Relaxed surfaces of TiAuGa2 (P4/mmm)

Miller indices refer to the conventional cell with roughly a = 4.1 Å, c = 3.9 Å. A slab's termination, or an adsorbate's site, needn't be the most stable one. Unless it was free, the lattice is the bulk crystal's, which may come from another functional.

A (111) slab with O added as an adsorbate (12 Au, 24 Ga, 1 O and 12 Ti atoms), relaxed in r2SCAN with the first 24 atoms held:
49
Lattice="8.2328 4.9332 0 -0.3175 9.8663 0 0 0 21.6063" pbc="T T F"
Ga 2.766 3.464 5.943
Ga 1.403 5.739 5.943
Ga 6.998 5.739 5.943
Ga -0.19 8.397 5.943
Ga 5.405 8.397 5.943
Ga 4.042 10.672 5.943
Au 1.519 0.91 5.951
Au 4.157 5.843 5.951
Au 6.796 10.776 5.951
Ti -0.05 3.322 6.419
Ti 5.545 3.322 6.419
Ti 2.589 8.256 6.419
Ti 2.947 1.766 8.143
Ti -0.009 6.699 8.143
Ti 5.586 6.699 8.143
Au 1.528 4.268 8.424
Au 7.122 4.268 8.424
Au 4.166 9.201 8.424
Ga 0.145 1.693 8.499
Ga 4.2 4.263 8.499
Ga 2.784 6.627 8.499
Ga 1.244 9.196 8.499
Ga 6.839 9.196 8.499
Ga 5.422 11.56 8.499
Ga 1.701 2.652 10.598
Ga 0.183 5.246 10.603
Ga 5.744 5.223 10.596
Ga 6.988 12.503 10.617
Au 1.483 7.592 10.683
Ga 4.316 7.626 10.661
Au 7.04 7.556 10.665
Ga 2.802 10.134 10.723
Au 4.059 12.48 10.683
Ti 2.971 5.139 10.942
Ti -0.01 10.037 10.936
Ti 5.624 10.079 10.918
Ti 5.923 3.616 12.689
Ti 0.359 3.652 12.683
Ti 3.018 8.653 12.958
Au 1.5 1.231 13.124
Ga 5.839 8.348 13.07
Ga 0.134 8.357 13.135
Ga 3.106 3.459 13.166
Au 4.337 6.022 13.157
Ga 1.576 6.125 13.18
Ga 7.061 6.054 13.169
Au 7.043 10.895 13.192
Ga 4.424 11.211 13.397
O 3.504 9.784 14.231

A (111) slab with O added as an adsorbate (12 Au, 24 Ga, 1 O and 12 Ti atoms), relaxed in r2SCAN with the first 24 atoms held:
49
Lattice="8.2328 4.9332 0 -0.3175 9.8663 0 0 0 21.6063" pbc="T T F"
Ga 2.766 3.464 5.943
Ga 1.403 5.739 5.943
Ga 6.998 5.739 5.943
Ga -0.19 8.397 5.943
Ga 5.405 8.397 5.943
Ga 4.042 10.672 5.943
Au 1.519 0.91 5.951
Au 4.157 5.843 5.951
Au 6.796 10.776 5.951
Ti -0.05 3.322 6.419
Ti 5.545 3.322 6.419
Ti 2.589 8.256 6.419
Ti 2.947 1.766 8.143
Ti -0.009 6.699 8.143
Ti 5.586 6.699 8.143
Au 1.528 4.268 8.424
Au 7.122 4.268 8.424
Au 4.166 9.201 8.424
Ga 0.145 1.693 8.499
Ga 4.2 4.263 8.499
Ga 2.784 6.627 8.499
Ga 1.244 9.196 8.499
Ga 6.839 9.196 8.499
Ga 5.422 11.56 8.499
Ga 1.742 2.638 10.611
Ga 0.157 5.193 10.606
Ga 4.336 7.556 10.606
Ga 2.83 10.158 10.611
Au 4.448 2.666 10.684
Ga 5.809 5.18 10.736
Au 1.435 7.543 10.655
Au 7.011 7.574 10.655
Ga 6.99 12.546 10.736
Ti 0.387 0.232 10.854
Ti 2.947 5.12 10.961
Ti 5.587 10.05 10.961
Ti 0.357 3.543 12.69
Ti 2.975 8.511 12.69
Ti 5.95 3.565 12.924
Au 4.3 6.024 13.121
Au 7.022 10.817 13.121
Au 1.73 1.037 13.178
Ga 3.111 3.422 13.178
Ga 1.488 6.056 13.163
Ga 5.725 8.322 13.163
Ga 4.167 10.996 13.178
Ga 7.247 6.132 13.26
Ga 0.274 8.432 13.26
O 7.152 4.285 14.102

A (111) slab (12 Au, 24 Ga and 12 Ti atoms), relaxed in r2SCAN with the first 24 atoms held:
48
Lattice="8.2328 4.9332 0 -0.3175 9.8663 0 0 0 21.6063" pbc="T T F"
Ga 2.766 3.464 5.943
Ga 1.403 5.739 5.943
Ga 6.998 5.739 5.943
Ga -0.19 8.397 5.943
Ga 5.405 8.397 5.943
Ga 4.042 10.672 5.943
Au 1.519 0.91 5.951
Au 4.157 5.843 5.951
Au 6.796 10.776 5.951
Ti -0.05 3.322 6.419
Ti 5.545 3.322 6.419
Ti 2.589 8.256 6.419
Ti 2.947 1.766 8.143
Ti -0.009 6.699 8.143
Ti 5.586 6.699 8.143
Au 1.528 4.268 8.424
Au 7.122 4.268 8.424
Au 4.166 9.201 8.424
Ga 0.145 1.693 8.499
Ga 4.2 4.263 8.499
Ga 2.784 6.627 8.499
Ga 1.244 9.196 8.499
Ga 6.839 9.196 8.499
Ga 5.422 11.56 8.499
Ga 1.711 2.629 10.615
Ga 0.173 5.203 10.616
Ga 5.765 5.201 10.615
Ga 4.351 7.566 10.618
Ga 2.813 10.134 10.617
Ga 6.991 12.497 10.616
Au 4.383 2.626 10.687
Au 1.434 7.563 10.689
Au 7.024 7.559 10.687
Ti 2.966 5.129 10.97
Ti 0.01 10.061 10.966
Ti 5.611 10.064 10.959
Ti 0.365 3.566 12.694
Ti 5.957 3.569 12.694
Ti 2.998 8.502 12.701
Ga 3.143 3.426 13.176
Au 4.386 5.978 13.157
Ga 1.547 6.084 13.177
Ga 7.142 6.085 13.172
Ga 0.182 8.36 13.176
Ga 5.775 8.366 13.178
Au 1.436 10.907 13.159
Au 7.025 10.908 13.159
Ga 4.193 11.014 13.172
